Relaxed point defects in BiTeO4 (Cc)

Each is one defect in a periodic cell, named by the atoms that it adds and removes. Nearby atoms may have rearranged, and its site needn't be the most stable one. Unless it was free, the lattice is the bulk crystal's, which may come from another functional.

F in place of one O atom (Bi12FO47Te12, charge -1), loosely relaxed in r2SCAN:
72
Lattice="-4.3052 0 9.3537 -6.42 8.4087 -0.0023 -6.42 -8.4087 -0.0023" pbc="T T T"
Bi -6.446 -8.247 0.067
F -8.114 1.419 0.549
O -7.629 -4.409 0.702
Bi -3.934 0.324 0.822
Bi -10.322 2.997 0.835
Bi -10.32 -2.506 0.883
O -7.758 6.847 0.875
O -1.827 1.42 1.106
O -8.151 -1.51 1.173
O -8.247 4.183 1.173
O -4.721 -3.436 1.396
O -5.8 -6.309 1.506
O -5.617 -0.927 1.511
O -11.145 -0.544 1.496
O -5.008 2.187 1.501
O -5.823 4.953 1.471
Te -7.469 -5.621 2.199
Te -7.308 -0.171 2.258
Te -7.483 5.556 2.263
O -9.133 -4.973 2.884
O -9.241 6.096 3.02
O -10.269 -2.208 3.21
O -9.249 0.528 3.153
O -3.847 0.679 3.154
O -10.257 3.375 3.199
O -6.606 -4.27 3.314
Te -4.532 -3.283 3.308
O -13.177 -1.509 3.413
Te -4.657 2.395 3.443
Te -10.864 -0.408 3.459
O -7.262 -6.841 3.688
O -7.212 4.348 3.746
O -7.124 -1.279 3.808
O -6.308 1.531 3.964
Bi -8.584 -3.08 4.635
Bi -8.609 8.206 4.587
Bi -8.533 2.581 4.73
Bi -12.448 2.532 5.378
O -9.95 -6.81 5.485
Bi -12.51 -3.042 5.484
O -9.882 -1.193 5.496
Bi -6.035 -0.241 5.559
O -9.881 4.374 5.573
O -10.377 1.433 5.831
O -10.359 -4.132 5.894
O -3.955 -1.376 5.887
O -7.936 -4.975 6.045
O -13.279 0.516 5.96
O -6.926 -2.287 6.155
O -7.938 0.705 6.219
O -6.897 3.414 6.17
O -7.936 6.295 6.21
Te -9.561 -5.559 6.88
Te -9.61 0.07 6.92
Te -9.595 5.667 6.944
O -11.315 -6.092 7.705
O -11.357 -0.48 7.686
O -12.417 2.235 7.654
O -12.417 -3.333 7.85
O -11.372 5.128 7.754
O -6.03 -0.589 7.93
Te -13.111 0.49 7.877
O -8.811 -1.287 8.047
O -15.182 1.454 7.954
Te -6.699 -2.348 8.05
Te -6.552 3.289 8.088
O -8.888 4.295 8.128
O -9.252 -4.403 8.385
O -9.426 1.266 8.429
O -9.356 6.854 8.456
Bi -10.7 3.186 9.242
Bi -10.661 -2.59 9.292

F in place of one O atom (Bi12FO47Te12, atomic moments summing to 0.9 μB), loosely relaxed in r2SCAN:
72
Lattice="-4.3052 0 9.3537 -6.42 8.4087 -0.0023 -6.42 -8.4087 -0.0023" pbc="T T T"
Bi -6.42 -2.654 0.021
Bi -6.5 -8.246 0.059
O -7.699 -4.404 0.843
Bi -10.342 -2.536 0.774
Bi -3.911 0.254 0.786
O -7.709 1.173 0.773
Bi -10.308 3.07 0.857
O -7.741 6.829 0.87
O -8.221 -1.448 1.187
O -1.804 1.368 1.207
O -8.215 4.177 1.204
O -11.164 -0.57 1.433
O -4.705 2.25 1.392
O -5.768 -6.301 1.532
O -4.712 -3.358 1.466
O -5.772 -0.689 1.474
O -5.779 4.924 1.494
Te -7.422 -0.057 2.22
Te -7.419 -5.663 2.259
Te -7.425 5.556 2.262
O -9.181 -5.098 3.014
O -9.183 0.508 2.998
O -3.839 0.565 3.122
O -9.182 6.104 3.059
O -10.25 -2.222 3.152
O -10.25 3.385 3.19
Te -10.877 -0.454 3.345
O -6.659 1.318 3.335
Te -4.457 2.346 3.328
O -6.646 -4.302 3.389
Te -4.458 -3.251 3.395
O -13.065 -1.497 3.391
O -7.164 -1.229 3.731
O -7.21 -6.856 3.767
O -7.186 4.365 3.764
Bi -8.534 -2.979 4.595
Bi -8.571 2.599 4.675
Bi -8.586 8.204 4.666
O -9.928 -6.815 5.366
Bi -12.519 -3.027 5.499
O -9.821 -1.188 5.451
Bi -6.024 -0.219 5.468
Bi -12.489 2.536 5.498
O -9.896 4.407 5.48
O -10.397 -4.106 5.797
O -3.979 -1.363 5.844
O -10.357 1.426 5.844
O -7.899 -4.826 6.134
O -6.872 -2.211 6.059
O -6.912 3.389 6.126
O -13.365 0.582 6.168
O -7.894 0.716 6.164
O -7.97 6.29 6.205
Te -9.62 -5.467 6.829
Te -9.539 0.051 6.882
Te -9.637 5.66 6.918
O -11.292 -0.546 7.639
O -11.432 -6.131 7.703
O -11.395 5.093 7.67
O -12.42 -3.401 7.88
O -6.002 -0.596 7.855
O -12.416 2.191 7.867
Te -6.694 -2.349 7.965
O -8.763 -1.323 7.997
Te -6.658 3.234 8.047
O -8.889 4.294 8.049
Te -12.941 0.384 8.08
O -9.359 1.228 8.398
F -15.119 1.296 8.4
O -9.417 6.844 8.427
O -9.341 -4.352 8.459
Bi -10.713 3.046 9.333

F in place of one O atom (Bi12FO47Te12, charge +1), loosely relaxed in r2SCAN:
72
Lattice="-4.3052 0 9.3537 -6.42 8.4087 -0.0023 -6.42 -8.4087 -0.0023" pbc="T T T"
Bi -6.431 -8.213 0.033
O -7.711 -4.388 0.816
Bi -10.299 -2.523 0.804
Bi -3.923 0.294 0.77
Bi -10.327 3.062 0.792
O -7.718 6.818 0.837
F -7.699 1.252 0.978
O -8.219 -1.372 1.196
O -1.806 1.385 1.167
O -8.207 4.18 1.157
O -4.712 -3.361 1.419
O -11.125 -0.556 1.44
O -4.738 2.28 1.406
O -5.772 -6.289 1.492
O -5.798 -0.646 1.494
O -5.765 4.926 1.46
Te -7.426 -5.65 2.229
Te -7.424 5.544 2.24
Te -7.407 -0.138 2.372
O -9.186 -5.083 3.017
O -9.178 6.106 3.031
O -9.155 0.476 3.059
O -3.828 0.608 3.137
O -10.239 -2.238 3.171
O -10.243 3.385 3.172
Te -4.464 -3.257 3.343
Te -4.462 2.376 3.33
O -6.642 -4.31 3.381
O -13.053 -1.508 3.37
Te -10.891 -0.476 3.366
O -6.657 1.271 3.405
O -7.206 -6.852 3.731
O -7.186 4.344 3.734
O -7.138 -1.324 3.816
Bi -8.606 8.195 4.609
Bi -8.595 -3.036 4.727
Bi -8.59 2.583 4.706
Bi -12.48 2.568 5.43
O -9.883 -6.821 5.469
Bi -12.49 -3.067 5.472
O -9.9 -1.222 5.493
O -9.887 4.394 5.521
Bi -6.049 -0.247 5.571
O -10.402 1.426 5.837
O -10.38 -4.188 5.862
O -3.97 -1.368 5.864
O -13.31 0.543 6.03
O -6.883 3.359 6.127
O -7.928 -4.935 6.173
O -6.884 -2.246 6.16
O -7.965 0.669 6.186
O -7.935 6.289 6.191
Te -9.583 -5.579 6.898
Te -9.63 0.044 6.916
Te -9.596 5.67 6.92
O -11.338 -6.143 7.689
O -11.384 -0.513 7.684
O -11.357 5.105 7.735
O -12.402 -3.389 7.858
O -6.017 -0.577 7.902
Te -13.135 0.426 7.913
O -12.434 2.167 7.884
O -15.213 1.455 8
Te -6.585 3.241 8.043
Te -6.65 -2.351 8.073
O -8.854 -1.316 8.059
O -8.862 4.286 8.074
O -9.364 -4.391 8.417
O -9.399 1.253 8.411
O -9.352 6.854 8.424
Bi -10.627 3.178 9.243
Bi -10.712 -2.587 9.317

F in place of one O atom (Bi12FO47Te12, charge +1), loosely relaxed in HSE06:
72
Lattice="-4.3052 0 9.3537 -6.42 8.4087 -0.0023 -6.42 -8.4087 -0.0023" pbc="T T T"
Bi -6.442 -8.223 0.055
O -7.7 -4.391 0.813
Bi -10.318 -2.503 0.801
Bi -3.957 0.311 0.763
Bi -10.347 3.076 0.786
O -7.711 6.818 0.843
F -7.711 1.239 0.992
O -1.802 1.398 1.15
O -8.203 4.197 1.143
O -8.213 -1.363 1.192
O -4.726 -3.374 1.434
O -4.754 2.272 1.422
O -5.775 -6.284 1.485
O -11.14 -0.567 1.461
O -5.801 -0.644 1.496
O -5.767 4.937 1.452
Te -7.427 -5.652 2.222
Te -7.426 5.54 2.24
Te -7.406 -0.147 2.377
O -9.184 -5.107 3.004
O -9.179 6.082 3.023
O -9.158 0.442 3.061
O -3.81 0.602 3.135
O -10.222 -2.248 3.171
O -10.221 3.377 3.17
Te -4.444 -3.279 3.343
Te -4.441 2.358 3.329
O -6.641 -4.337 3.377
O -13.053 -1.533 3.371
Te -10.87 -0.5 3.375
O -6.658 1.246 3.411
O -7.214 -6.861 3.715
O -7.19 4.339 3.727
O -7.142 -1.336 3.812
Bi -8.619 8.205 4.629
Bi -8.606 -3.03 4.746
Bi -8.599 2.589 4.728
Bi -12.507 2.55 5.409
O -9.871 -6.816 5.47
Bi -12.522 -3.083 5.463
O -9.89 -1.219 5.498
O -9.884 4.396 5.525
Bi -6.078 -0.267 5.566
O -10.394 1.414 5.825
O -10.372 -4.199 5.852
O -3.971 -1.379 5.854
O -13.328 0.557 6.036
O -6.897 3.371 6.149
O -7.928 -4.94 6.163
O -6.902 -2.237 6.184
O -7.965 0.664 6.187
O -7.941 6.276 6.186
Te -9.577 -5.575 6.897
Te -9.627 0.05 6.916
Te -9.597 5.675 6.916
O -11.328 -6.118 7.684
O -11.383 -0.485 7.671
O -11.354 5.129 7.734
O -12.378 -3.382 7.855
O -5.996 -0.573 7.899
Te -13.107 0.456 7.907
O -12.413 2.183 7.876
O -15.203 1.481 8
Te -6.554 3.26 8.048
Te -6.628 -2.333 8.083
O -8.859 -1.293 8.062
O -8.88 4.303 8.077
O -9.359 -4.382 8.406
O -9.398 1.263 8.401
O -9.354 6.857 8.416
Bi -10.715 -2.593 9.333
Bi -10.625 3.192 9.254

F in place of one O atom (Bi12FO47Te12, atomic moments summing to 0.9 μB), relaxed in HSE06:
72
Lattice="-4.3052 0 9.3537 -6.42 8.4087 -0.0023 -6.42 -8.4087 -0.0023" pbc="T T T"
Bi -6.444 -8.233 0.084
O -7.7 -4.395 0.768
Bi -3.94 0.32 0.754
F -7.772 1.398 0.775
Bi -10.366 3.056 0.803
Bi -10.331 -2.494 0.854
O -7.741 6.84 0.86
O -1.816 1.408 1.121
O -8.247 4.216 1.14
O -8.183 -1.451 1.169
O -4.76 -3.398 1.436
O -4.832 2.251 1.424
O -5.809 -6.276 1.495
O -5.723 -0.727 1.477
O -11.151 -0.554 1.506
O -5.811 4.948 1.478
Te -7.476 -5.638 2.217
Te -7.471 5.55 2.251
Te -7.357 -0.147 2.351
O -9.199 -5.092 2.957
O -9.231 6.08 3.02
O -9.223 0.497 3.138
O -3.803 0.627 3.126
O -10.233 -2.221 3.199
O -10.252 3.381 3.191
Te -4.497 -3.28 3.337
Te -4.564 2.337 3.335
O -6.658 -4.311 3.351
O -13.137 -1.535 3.396
Te -10.86 -0.456 3.44
O -6.441 1.326 3.542
O -7.24 -6.855 3.704
O -7.233 4.334 3.73
O -7.111 -1.32 3.823
Bi -8.625 8.222 4.619
Bi -8.608 -3.057 4.715
Bi -8.607 2.609 4.739
Bi -12.499 2.544 5.392
O -9.906 -6.827 5.501
Bi -12.537 -3.078 5.455
O -9.892 -1.202 5.499
Bi -6.063 -0.259 5.573
O -9.887 4.39 5.557
O -10.394 1.423 5.826
O -10.361 -4.173 5.871
O -3.968 -1.382 5.871
O -13.318 0.553 6.027
O -7.937 -4.954 6.11
O -6.911 -2.245 6.184
O -7.959 0.678 6.183
O -6.895 3.38 6.155
O -7.942 6.283 6.189
Te -9.573 -5.569 6.896
Te -9.617 0.065 6.915
Te -9.59 5.681 6.937
O -11.322 -6.092 7.702
O -11.373 -0.456 7.676
O -12.392 -3.358 7.841
O -12.407 2.239 7.763
O -11.358 5.152 7.75
O -6.004 -0.569 7.915
Te -13.091 0.507 7.908
O -15.182 1.488 7.995
Te -6.647 -2.326 8.077
O -8.84 -1.274 8.053
Te -6.551 3.282 8.065
O -8.869 4.319 8.093
O -9.315 -4.387 8.397
O -9.399 1.28 8.394
O -9.346 6.87 8.436
Bi -10.734 -2.572 9.332
Bi -10.675 3.189 9.256

F in place of one O atom (Bi12FO47Te12, charge -1), loosely relaxed in HSE06:
72
Lattice="-4.3052 0 9.3537 -6.42 8.4087 -0.0023 -6.42 -8.4087 -0.0023" pbc="T T T"
Bi -6.47 -8.262 0.098
F -8.097 1.392 0.533
O -7.61 -4.413 0.687
Bi -3.968 0.343 0.82
Bi -10.338 3.013 0.823
Bi -10.351 -2.492 0.887
O -7.751 6.848 0.888
O -1.817 1.433 1.086
O -8.152 -1.507 1.18
O -8.25 4.203 1.158
O -4.739 -3.436 1.404
O -5.799 -6.299 1.493
O -5.645 -0.897 1.493
O -11.179 -0.568 1.535
O -5.026 2.178 1.515
O -5.834 4.953 1.475
Te -7.463 -5.62 2.192
Te -7.327 -0.179 2.264
Te -7.493 5.551 2.267
O -9.107 -4.975 2.874
O -9.248 6.07 3.01
O -3.823 0.682 3.147
O -10.263 -2.227 3.217
O -9.257 0.481 3.153
O -10.24 3.378 3.188
O -6.579 -4.295 3.303
Te -4.529 -3.296 3.308
O -13.188 -1.538 3.425
Te -4.649 2.374 3.443
Te -10.852 -0.445 3.486
O -7.257 -6.85 3.67
O -7.231 4.335 3.738
O -7.112 -1.292 3.797
O -6.283 1.524 3.975
Bi -8.615 8.234 4.595
Bi -8.599 -3.093 4.654
Bi -8.555 2.589 4.756
Bi -12.456 2.517 5.364
O -9.924 -6.806 5.489
Bi -12.55 -3.058 5.475
O -9.874 -1.195 5.502
Bi -6.054 -0.261 5.553
O -9.88 4.372 5.585
O -10.369 1.419 5.815
O -10.334 -4.141 5.881
O -3.954 -1.385 5.887
O -7.925 -4.975 6.035
O -13.292 0.535 5.968
O -6.944 -2.277 6.179
O -7.942 0.692 6.205
O -6.919 3.419 6.192
O -7.944 6.278 6.22
Te -9.544 -5.555 6.878
Te -9.606 0.072 6.919
Te -9.604 5.671 6.951
O -12.392 2.244 7.634
O -11.298 -6.07 7.686
O -11.356 -0.449 7.671
O -12.39 -3.335 7.835
O -11.379 5.149 7.758
O -6.016 -0.583 7.931
Te -13.089 0.518 7.879
O -8.815 -1.269 8.049
O -15.153 1.49 7.953
Te -6.686 -2.33 8.059
Te -6.51 3.299 8.099
O -8.912 4.311 8.139
O -9.247 -4.388 8.372
O -9.417 1.277 8.41
O -9.365 6.856 8.457
Bi -10.696 3.201 9.247
Bi -10.666 -2.584 9.3
